Relaxed structures from a DFT study of Ta(CH3OH)(CH3O)(NH2) adsorbed on N-terminated ε-TaN(10-11)

They can include metastable forms and reference structures, such as a clean host or a free molecule. Learned potentials proposed many of the starting structures, and made any amorphous part.

A slab (C2H9N49O2Ta49), relaxed in rev-vdW-DF2 with the first 56 atoms held:
111
Lattice="10.7408 0 0 0 10.4199 0 0 0 27.5" pbc="T T F"
N 3.712 1.023 6
N 9.083 3.628 6
N 3.712 6.233 6
N 9.083 8.838 6
Ta 5.541 0 6.553
Ta 0.17 2.605 6.553
Ta 5.541 5.21 6.553
Ta 0.17 7.815 6.553
Ta 2.224 0 6.961
N 7.594 0.559 6.961
Ta 7.594 2.605 6.961
N 2.224 3.164 6.961
Ta 2.224 5.21 6.961
N 7.594 5.769 6.961
Ta 7.594 7.815 6.961
N 2.224 8.374 6.961
Ta 9.648 0 7.369
Ta 4.277 2.605 7.369
Ta 9.648 5.21 7.369
Ta 4.277 7.815 7.369
N 0.735 1.023 7.922
N 6.106 3.628 7.922
N 0.735 6.233 7.922
N 6.106 8.838 7.922
N 5.292 1.023 8.447
N 10.662 3.628 8.447
N 5.292 6.233 8.447
N 10.662 8.838 8.447
Ta 7.12 0 9
Ta 1.75 2.605 9
Ta 7.12 5.21 9
Ta 1.75 7.815 9
Ta 3.803 0 9.408
N 9.174 0.559 9.408
Ta 9.174 2.605 9.408
N 3.803 3.164 9.408
Ta 3.803 5.21 9.408
N 9.174 5.769 9.408
Ta 9.174 7.815 9.408
N 3.803 8.374 9.408
Ta 0.486 0 9.816
Ta 5.857 2.605 9.816
Ta 0.486 5.21 9.816
Ta 5.857 7.815 9.816
N 2.315 1.023 10.369
N 7.685 3.628 10.369
N 2.315 6.233 10.369
N 7.685 8.838 10.369
N 6.872 1.023 10.894
N 1.501 3.628 10.894
N 6.872 6.233 10.894
N 1.501 8.838 10.894
Ta 8.7 0 11.447
Ta 3.33 2.605 11.447
Ta 8.7 5.21 11.447
Ta 3.33 7.815 11.447
Ta 0.006 7.811 11.844
N 5.389 8.387 11.808
N 0.017 0.55 11.86
Ta 0.023 2.59 11.853
N 5.384 3.161 11.869
Ta 5.391 5.203 11.864
N 0.009 5.771 11.855
Ta 5.385 10.419 11.855
Ta 2.082 0.014 12.275
Ta 7.439 2.611 12.267
Ta 2.071 5.202 12.259
Ta 7.44 7.801 12.27
N 3.897 1.026 12.819
N 9.274 3.625 12.79
N 3.899 6.232 12.807
N 9.275 8.837 12.802
N 8.424 1.011 13.329
N 3.048 8.829 13.311
N 3.049 3.601 13.361
N 8.39 6.185 13.356
Ta 10.358 0.003 13.945
Ta 4.986 2.601 13.945
Ta 10.327 5.228 13.921
Ta 4.965 7.816 13.852
Ta 6.888 10.406 14.236
N 1.644 0.583 14.334
Ta 1.485 2.593 14.271
N 7.001 3.235 14.32
Ta 6.809 5.248 14.324
N 1.592 5.787 14.263
Ta 1.562 7.793 14.33
N 6.994 8.386 14.328
Ta 9.093 2.638 14.593
Ta 9.129 7.826 14.612
Ta 3.645 5.215 14.654
Ta 3.715 10.34 14.695
N 5.416 0.948 15.129
N 10.739 3.586 15.164
N 0.022 8.778 15.178
N 5.341 6.291 15.363
Ta 3.999 7.653 16.348
H 6.605 8.043 16.475
N 3.068 5.753 16.699
O 3.587 9.697 16.743
H 2.064 5.659 16.875
O 5.944 8.237 17.199
H 1.565 9.844 17.265
H 6.13 10.333 17.326
H 3.58 5.209 17.407
C 2.558 10.142 17.644
H 2.608 0.819 17.725
C 6.319 9.436 17.932
H 7.381 9.36 18.201
H 2.723 9.701 18.642
H 5.703 9.455 18.838

A slab (C2H9N49O2Ta49), relaxed in rev-vdW-DF2 with the first 56 atoms held:
111
Lattice="10.7408 0 0 0 10.4199 0 0 0 27.5" pbc="T T F"
N 3.712 1.023 6
N 9.083 3.628 6
N 3.712 6.233 6
N 9.083 8.838 6
Ta 5.541 0 6.553
Ta 0.17 2.605 6.553
Ta 5.541 5.21 6.553
Ta 0.17 7.815 6.553
Ta 2.224 0 6.961
N 7.594 0.559 6.961
Ta 7.594 2.605 6.961
N 2.224 3.164 6.961
Ta 2.224 5.21 6.961
N 7.594 5.769 6.961
Ta 7.594 7.815 6.961
N 2.224 8.374 6.961
Ta 9.648 0 7.369
Ta 4.277 2.605 7.369
Ta 9.648 5.21 7.369
Ta 4.277 7.815 7.369
N 0.735 1.023 7.922
N 6.106 3.628 7.922
N 0.735 6.233 7.922
N 6.106 8.838 7.922
N 5.292 1.023 8.447
N 10.662 3.628 8.447
N 5.292 6.233 8.447
N 10.662 8.838 8.447
Ta 7.12 0 9
Ta 1.75 2.605 9
Ta 7.12 5.21 9
Ta 1.75 7.815 9
Ta 3.803 0 9.408
N 9.174 0.559 9.408
Ta 9.174 2.605 9.408
N 3.803 3.164 9.408
Ta 3.803 5.21 9.408
N 9.174 5.769 9.408
Ta 9.174 7.815 9.408
N 3.803 8.374 9.408
Ta 0.486 0 9.816
Ta 5.857 2.605 9.816
Ta 0.486 5.21 9.816
Ta 5.857 7.815 9.816
N 2.315 1.023 10.369
N 7.685 3.628 10.369
N 2.315 6.233 10.369
N 7.685 8.838 10.369
N 6.872 1.023 10.894
N 1.501 3.628 10.894
N 6.872 6.233 10.894
N 1.501 8.838 10.894
Ta 8.7 0 11.447
Ta 3.33 2.605 11.447
Ta 8.7 5.21 11.447
Ta 3.33 7.815 11.447
N 0.022 0.566 11.838
N 5.379 8.364 11.848
Ta 0.019 2.598 11.85
N 5.381 3.146 11.86
Ta 5.396 5.186 11.85
N 0.013 5.766 11.864
Ta 0.023 7.807 11.861
Ta 5.385 10.406 11.852
Ta 7.432 2.611 12.266
Ta 2.07 5.213 12.266
Ta 7.432 7.807 12.264
Ta 2.074 10.412 12.285
N 3.895 1.013 12.809
N 9.274 3.63 12.809
N 3.915 6.222 12.788
N 9.261 8.837 12.79
N 8.396 1.013 13.338
N 3.047 3.611 13.315
N 8.42 6.222 13.341
N 3.057 8.799 13.353
Ta 10.272 0.047 13.88
Ta 4.975 2.588 13.94
Ta 4.986 7.802 13.922
Ta 10.338 5.235 13.95
Ta 1.517 2.633 14.241
N 1.597 0.586 14.332
N 6.995 3.187 14.323
Ta 6.881 5.2 14.276
N 1.648 5.788 14.338
Ta 1.534 7.801 14.3
N 7.001 8.369 14.339
Ta 6.854 10.39 14.262
Ta 9.078 2.641 14.595
Ta 3.732 5.231 14.595
Ta 9.087 7.863 14.584
Ta 3.696 10.367 14.705
N 5.41 0.963 15.142
N 0.025 3.591 15.191
N 5.381 6.169 15.168
N 0.008 8.863 15.257
Ta 1.021 10.236 16.303
H 0.454 2.622 16.566
N 3.121 0.112 16.792
O 0.919 1.922 17.147
H 3.48 0.981 17.203
H 3.521 9.748 17.316
H 2.614 3.058 17.662
H 10.006 7.786 17.797
O 0.491 9.442 17.95
C 1.735 2.591 18.136
H 1.127 3.362 18.628
C 10.414 8.477 18.56
H 2.046 1.842 18.874
H 9.576 8.965 19.083
H 0.256 7.891 19.289

A slab (C2H9N49O2Ta49), relaxed in rev-vdW-DF2 with the first 56 atoms held:
111
Lattice="10.7408 0 0 0 10.4199 0 0 0 27.5" pbc="T T F"
N 3.712 1.023 6
N 9.083 3.628 6
N 3.712 6.233 6
N 9.083 8.838 6
Ta 5.541 0 6.553
Ta 0.17 2.605 6.553
Ta 5.541 5.21 6.553
Ta 0.17 7.815 6.553
Ta 2.224 0 6.961
N 7.594 0.559 6.961
Ta 7.594 2.605 6.961
N 2.224 3.164 6.961
Ta 2.224 5.21 6.961
N 7.594 5.769 6.961
Ta 7.594 7.815 6.961
N 2.224 8.374 6.961
Ta 9.648 0 7.369
Ta 4.277 2.605 7.369
Ta 9.648 5.21 7.369
Ta 4.277 7.815 7.369
N 0.735 1.023 7.922
N 6.106 3.628 7.922
N 0.735 6.233 7.922
N 6.106 8.838 7.922
N 5.292 1.023 8.447
N 10.662 3.628 8.447
N 5.292 6.233 8.447
N 10.662 8.838 8.447
Ta 7.12 0 9
Ta 1.75 2.605 9
Ta 7.12 5.21 9
Ta 1.75 7.815 9
Ta 3.803 0 9.408
N 9.174 0.559 9.408
Ta 9.174 2.605 9.408
N 3.803 3.164 9.408
Ta 3.803 5.21 9.408
N 9.174 5.769 9.408
Ta 9.174 7.815 9.408
N 3.803 8.374 9.408
Ta 0.486 0 9.816
Ta 5.857 2.605 9.816
Ta 0.486 5.21 9.816
Ta 5.857 7.815 9.816
N 2.315 1.023 10.369
N 7.685 3.628 10.369
N 2.315 6.233 10.369
N 7.685 8.838 10.369
N 6.872 1.023 10.894
N 1.501 3.628 10.894
N 6.872 6.233 10.894
N 1.501 8.838 10.894
Ta 8.7 0 11.447
Ta 3.33 2.605 11.447
Ta 8.7 5.21 11.447
Ta 3.33 7.815 11.447
N 0.009 0.549 11.848
N 5.392 3.171 11.838
Ta 5.389 5.203 11.85
Ta 0.014 2.591 11.852
N 0.01 5.751 11.86
Ta 0.025 7.791 11.85
N 5.383 8.371 11.864
Ta 5.393 10.412 11.861
Ta 7.444 2.597 12.285
Ta 2.061 5.215 12.266
Ta 7.441 7.818 12.266
Ta 2.061 10.412 12.264
N 3.891 1.022 12.79
N 9.265 3.618 12.809
N 3.903 6.234 12.809
N 9.285 8.827 12.788
N 3.025 3.618 13.338
N 8.417 6.216 13.315
N 3.05 8.827 13.341
N 8.428 0.984 13.354
Ta 4.901 2.651 13.88
Ta 10.345 5.193 13.94
Ta 4.968 7.84 13.95
Ta 10.356 10.407 13.922
Ta 6.887 5.238 14.241
N 1.631 0.554 14.339
Ta 1.483 2.575 14.262
N 6.967 3.191 14.332
N 1.625 5.792 14.323
Ta 1.51 7.805 14.276
N 7.019 8.393 14.338
Ta 6.904 10.406 14.301
Ta 3.716 0.048 14.584
Ta 3.708 5.246 14.595
Ta 9.102 7.836 14.595
Ta 9.066 2.552 14.705
N 0.039 3.568 15.142
N 5.395 6.197 15.191
N 0.011 8.774 15.168
N 5.378 1.048 15.257
Ta 6.39 2.422 16.303
H 5.826 5.23 16.567
N 8.49 2.717 16.792
O 6.287 4.528 17.147
H 8.848 3.587 17.203
H 8.889 1.934 17.316
H 7.978 5.664 17.674
H 4.615 10.407 17.802
O 5.853 1.635 17.951
C 7.1 5.191 18.143
C 5.016 0.687 18.561
H 6.489 5.956 18.641
H 7.412 4.437 18.875
H 4.173 1.19 19.062
H 5.58 0.106 19.309

A slab (C2H9N49O2Ta49), relaxed in rev-vdW-DF2 with the first 56 atoms held:
111
Lattice="10.7408 0 0 0 10.4199 0 0 0 27.5" pbc="T T F"
N 3.712 1.023 6
N 9.083 3.628 6
N 3.712 6.233 6
N 9.083 8.838 6
Ta 5.541 0 6.553
Ta 0.17 2.605 6.553
Ta 5.541 5.21 6.553
Ta 0.17 7.815 6.553
Ta 2.224 0 6.961
N 7.594 0.559 6.961
Ta 7.594 2.605 6.961
N 2.224 3.164 6.961
Ta 2.224 5.21 6.961
N 7.594 5.769 6.961
Ta 7.594 7.815 6.961
N 2.224 8.374 6.961
Ta 9.648 0 7.369
Ta 4.277 2.605 7.369
Ta 9.648 5.21 7.369
Ta 4.277 7.815 7.369
N 0.735 1.023 7.922
N 6.106 3.628 7.922
N 0.735 6.233 7.922
N 6.106 8.838 7.922
N 5.292 1.023 8.447
N 10.662 3.628 8.447
N 5.292 6.233 8.447
N 10.662 8.838 8.447
Ta 7.12 0 9
Ta 1.75 2.605 9
Ta 7.12 5.21 9
Ta 1.75 7.815 9
Ta 3.803 0 9.408
N 9.174 0.559 9.408
Ta 9.174 2.605 9.408
N 3.803 3.164 9.408
Ta 3.803 5.21 9.408
N 9.174 5.769 9.408
Ta 9.174 7.815 9.408
N 3.803 8.374 9.408
Ta 0.486 0 9.816
Ta 5.857 2.605 9.816
Ta 0.486 5.21 9.816
Ta 5.857 7.815 9.816
N 2.315 1.023 10.369
N 7.685 3.628 10.369
N 2.315 6.233 10.369
N 7.685 8.838 10.369
N 6.872 1.023 10.894
N 1.501 3.628 10.894
N 6.872 6.233 10.894
N 1.501 8.838 10.894
Ta 8.7 0 11.447
Ta 3.33 2.605 11.447
Ta 8.7 5.21 11.447
Ta 3.33 7.815 11.447
N 0.009 0.549 11.848
N 5.393 3.171 11.838
Ta 0.014 2.591 11.852
Ta 5.389 5.203 11.85
N 0.01 5.751 11.86
Ta 0.025 7.791 11.85
N 5.383 8.371 11.864
Ta 5.393 10.412 11.861
Ta 7.444 2.597 12.285
Ta 2.061 5.215 12.266
Ta 7.441 7.818 12.266
Ta 2.061 10.412 12.264
N 3.891 1.022 12.79
N 9.265 3.618 12.809
N 3.903 6.235 12.809
N 9.285 8.827 12.788
N 3.025 3.619 13.338
N 8.417 6.216 13.315
N 3.05 8.827 13.341
N 8.428 0.984 13.354
Ta 4.901 2.651 13.88
Ta 10.345 5.193 13.94
Ta 4.968 7.84 13.95
Ta 10.356 10.407 13.922
Ta 6.888 5.238 14.242
N 1.631 0.554 14.339
Ta 1.483 2.575 14.262
N 6.967 3.191 14.332
N 1.625 5.792 14.323
Ta 1.51 7.805 14.276
N 7.019 8.393 14.338
Ta 6.904 10.406 14.301
Ta 3.716 0.048 14.584
Ta 3.708 5.246 14.595
Ta 9.102 7.836 14.595
Ta 9.066 2.552 14.705
N 0.039 3.567 15.142
N 5.394 6.197 15.191
N 0.011 8.774 15.168
N 5.377 1.048 15.257
Ta 6.389 2.423 16.302
H 5.826 5.234 16.564
N 8.489 2.719 16.793
O 6.288 4.529 17.141
H 8.846 3.59 17.2
H 8.889 1.937 17.318
H 7.957 5.684 17.696
H 4.583 0.013 17.795
O 5.84 1.645 17.952
C 7.086 5.185 18.153
C 4.981 0.713 18.555
H 6.461 5.928 18.666
H 7.41 4.423 18.87
H 4.137 1.23 19.038
H 5.526 0.131 19.316

A slab (C2H9N49O2Ta49), relaxed in rev-vdW-DF2 with the first 56 atoms held:
111
Lattice="10.7408 0 0 0 10.4199 0 0 0 27.5" pbc="T T F"
N 3.712 1.023 6
N 9.083 3.628 6
N 3.712 6.233 6
N 9.083 8.838 6
Ta 5.541 0 6.553
Ta 0.17 2.605 6.553
Ta 5.541 5.21 6.553
Ta 0.17 7.815 6.553
Ta 2.224 0 6.961
N 7.594 0.559 6.961
Ta 7.594 2.605 6.961
N 2.224 3.164 6.961
Ta 2.224 5.21 6.961
N 7.594 5.769 6.961
Ta 7.594 7.815 6.961
N 2.224 8.374 6.961
Ta 9.648 0 7.369
Ta 4.277 2.605 7.369
Ta 9.648 5.21 7.369
Ta 4.277 7.815 7.369
N 0.735 1.023 7.922
N 6.106 3.628 7.922
N 0.735 6.233 7.922
N 6.106 8.838 7.922
N 5.292 1.023 8.447
N 10.662 3.628 8.447
N 5.292 6.233 8.447
N 10.662 8.838 8.447
Ta 7.12 0 9
Ta 1.75 2.605 9
Ta 7.12 5.21 9
Ta 1.75 7.815 9
Ta 3.803 0 9.408
N 9.174 0.559 9.408
Ta 9.174 2.605 9.408
N 3.803 3.164 9.408
Ta 3.803 5.21 9.408
N 9.174 5.769 9.408
Ta 9.174 7.815 9.408
N 3.803 8.374 9.408
Ta 0.486 0 9.816
Ta 5.857 2.605 9.816
Ta 0.486 5.21 9.816
Ta 5.857 7.815 9.816
N 2.315 1.023 10.369
N 7.685 3.628 10.369
N 2.315 6.233 10.369
N 7.685 8.838 10.369
N 6.872 1.023 10.894
N 1.501 3.628 10.894
N 6.872 6.233 10.894
N 1.501 8.838 10.894
Ta 8.7 0 11.447
Ta 3.33 2.605 11.447
Ta 8.7 5.21 11.447
Ta 3.33 7.815 11.447
Ta 0.007 2.602 11.845
N 5.39 3.178 11.808
N 0.01 0.562 11.853
Ta 5.383 5.211 11.854
N 0.016 5.761 11.861
Ta 0.022 7.801 11.852
N 5.384 8.37 11.871
Ta 5.392 10.411 11.862
Ta 7.445 2.592 12.266
Ta 2.082 5.222 12.276
Ta 7.438 7.82 12.268
Ta 2.07 10.412 12.261
N 3.901 1.014 12.809
N 9.277 3.628 12.802
N 3.895 6.238 12.816
N 9.273 8.835 12.789
N 3.054 3.617 13.306
N 8.418 6.219 13.331
N 8.393 0.976 13.352
N 3.05 8.813 13.365
Ta 4.975 2.611 13.846
Ta 10.325 0.018 13.916
Ta 10.354 5.213 13.947
Ta 4.982 7.805 13.95
Ta 6.877 5.196 14.241
Ta 6.816 0.037 14.319
N 1.593 0.582 14.269
Ta 1.57 2.588 14.338
N 6.998 3.182 14.311
N 1.635 5.794 14.326
Ta 1.486 7.806 14.27
N 6.999 8.442 14.322
Ta 9.132 2.614 14.614
Ta 9.092 7.849 14.594
Ta 3.643 0.022 14.666
Ta 3.695 5.117 14.699
N 5.404 6.149 15.146
N 0.019 3.572 15.181
N 10.737 8.797 15.163
N 5.338 1.091 15.316
Ta 3.978 2.433 16.363
H 6.586 2.54 16.555
O 3.157 0.595 16.683
N 3.552 4.51 16.84
H 1.105 0.241 16.867
H 2.577 4.631 17.141
O 5.947 2.89 17.239
H 6.527 4.917 17.293
C 2.018 0.236 17.481
H 4.148 5.082 17.452
C 6.52 4.023 17.936
H 2.186 9.644 17.879
H 7.544 3.768 18.239
H 1.917 0.953 18.313
H 5.904 4.196 18.827
